Relaxed structures from a DFT study of Cl on N's site in AlN (P63mc)

They can include metastable forms, forms that only their symmetry keeps from distorting, and reference structures, such as a clean host or a free molecule. Many lattices were held, and may come from another functional. Learned potentials proposed many of the starting structures, and made any amorphous part.

A supercell with the defect (80 Al, 1 Cl and 79 N atoms, charge -1, net moment 1 μB), relaxed in HSE06:
160
Lattice="-12.4285 0 0 6.2142 -5.3817 9.9579 -1.5536 13.4542 0" pbc="T T T"
Al -12.431 1.785 0.012
Al -9.311 1.783 -0.001
Al -6.222 1.804 0.027
Al -3.109 1.816 0.039
Al -4.664 4.485 0.01
Al -6.21 7.158 0.02
Al -3.114 7.158 0.017
Al -7.775 9.875 0.026
Al -1.54 9.869 0.034
Al -12.418 12.56 0.023
Al -9.328 12.559 0.029
Al -10.872 6.277 1.55
N -10.878 4.384 1.672
N -9.235 7.228 1.675
N -0.078 7.218 1.685
N -10.862 -0.9 1.915
N -7.78 -0.894 1.929
N -4.661 -0.886 1.9
N -1.551 -0.9 1.901
N -9.321 1.802 1.905
N -6.229 1.807 1.926
N -3.105 1.813 1.934
N 0.005 1.787 1.902
N -7.795 4.499 1.899
N -4.665 4.482 1.916
N -1.538 4.494 1.884
N -6.22 7.158 1.916
N -3.109 7.159 1.908
N -10.877 9.845 1.884
N -7.77 9.872 1.915
N -4.658 9.86 1.892
N -1.54 9.858 1.921
Al -10.871 0.894 2.494
Al -7.779 0.904 2.505
Al -4.664 0.906 2.489
Al -1.551 0.895 2.485
Al -9.366 3.611 2.486
Al -6.237 3.606 2.503
Al -3.09 3.609 2.51
Al 0.025 3.595 2.465
Al -7.809 6.304 2.493
Al -4.662 6.279 2.503
Al -1.521 6.297 2.486
Al -9.319 8.943 2.472
Al 0.005 8.926 2.496
Al -6.212 8.966 2.479
Al -3.104 8.963 2.483
Al -10.878 11.631 2.507
Al -7.763 11.666 2.486
Al -4.663 11.657 2.47
Al -1.549 11.654 2.485
Cl -10.853 6.271 3.647
N -9.329 -1.838 4.402
N -6.21 -1.781 4.393
N -3.114 -1.797 4.385
N 0.008 -1.809 4.385
N -7.784 0.91 4.404
N -4.665 0.916 4.401
N -1.558 0.891 4.391
N 1.556 0.882 4.39
N -9.401 3.636 4.408
N -6.248 3.614 4.406
N -3.083 3.617 4.412
N 0.013 3.562 4.359
N -7.845 6.324 4.414
N -4.671 6.292 4.394
N -1.516 6.317 4.385
N -0.005 8.907 4.397
N -9.299 8.969 4.369
N -6.213 8.968 4.382
N -3.106 8.968 4.386
Al -1.545 -0.912 4.948
Al -7.787 -0.91 4.955
Al -4.658 -0.887 4.969
Al 1.558 -0.916 4.977
Al -9.348 1.826 4.974
Al -6.227 1.809 4.975
Al -3.099 1.812 4.969
Al 0.004 1.791 4.959
Al -7.834 4.524 4.987
Al -4.662 4.503 4.962
Al -1.476 4.538 4.992
Al -6.243 7.176 4.98
Al -3.085 7.174 4.974
Al -1.535 9.837 4.973
Al 1.548 9.783 5.006
Al -7.767 9.864 4.957
Al -4.658 9.852 4.962
Al 1.445 4.512 5.205
Al 0.104 7.108 5.22
Al -9.388 7.254 5.207
N -7.779 -0.909 6.846
N -1.547 -0.909 6.841
N -6.208 -3.589 6.861
N -3.105 -3.608 6.861
N -0.005 -3.572 6.885
N 3.109 -3.587 6.917
N -4.656 -0.892 6.893
N 1.552 -0.894 6.882
N -6.212 1.794 6.895
N -3.108 1.795 6.894
N -0.001 1.787 6.86
N 3.107 1.784 6.868
N -7.782 4.492 6.887
N -4.662 4.499 6.852
N -1.538 4.491 6.897
N -6.2 7.17 6.884
N -3.114 7.171 6.882
N 1.568 4.363 7.081
N -9.21 7.225 7.08
N -0.1 7.241 7.093
Al 1.546 6.284 7.33
Al -6.235 -1.808 7.412
Al -3.08 -1.819 7.411
Al -7.791 0.874 7.415
Al -1.532 0.875 7.412
Al -6.215 3.62 7.418
Al -3.105 3.621 7.417
Al -0.001 -1.79 7.465
Al 3.101 -1.793 7.469
Al -4.658 0.9 7.458
Al 1.551 0.902 7.464
Al -0.021 3.556 7.535
Al 3.14 3.55 7.534
Al -7.722 6.273 7.539
Al -4.656 6.288 7.465
Al -1.587 6.276 7.535
Al -6.217 8.963 7.461
Al -3.097 8.962 7.467
Al -0.014 9.012 7.54
Al 3.12 9.003 7.54
N -6.256 -1.826 9.295
N -3.063 -1.83 9.294
N -1.509 0.868 9.295
N 4.617 0.871 9.296
N -6.213 3.637 9.299
N -3.107 3.641 9.3
N -4.659 -4.482 9.369
N -1.547 -4.49 9.377
N 4.652 -4.46 9.426
N 1.552 -4.445 9.434
N -0.002 -1.79 9.375
N 3.1 -1.784 9.374
N -4.659 0.895 9.436
N 1.551 0.895 9.37
N -0.029 3.564 9.422
N 3.143 3.565 9.423
N -7.742 6.27 9.428
N -4.658 6.288 9.372
N -1.576 6.275 9.427
N 1.553 6.275 9.356
Al -4.659 -1.038 9.784
Al -6.334 1.862 9.794
Al -2.985 1.865 9.787
Al -1.556 -0.899 9.948
Al 4.658 -0.9 9.942
Al -4.662 4.492 9.942
Al 1.557 4.489 9.925
Al 0.011 7.178 9.927
Al 3.096 7.167 9.932
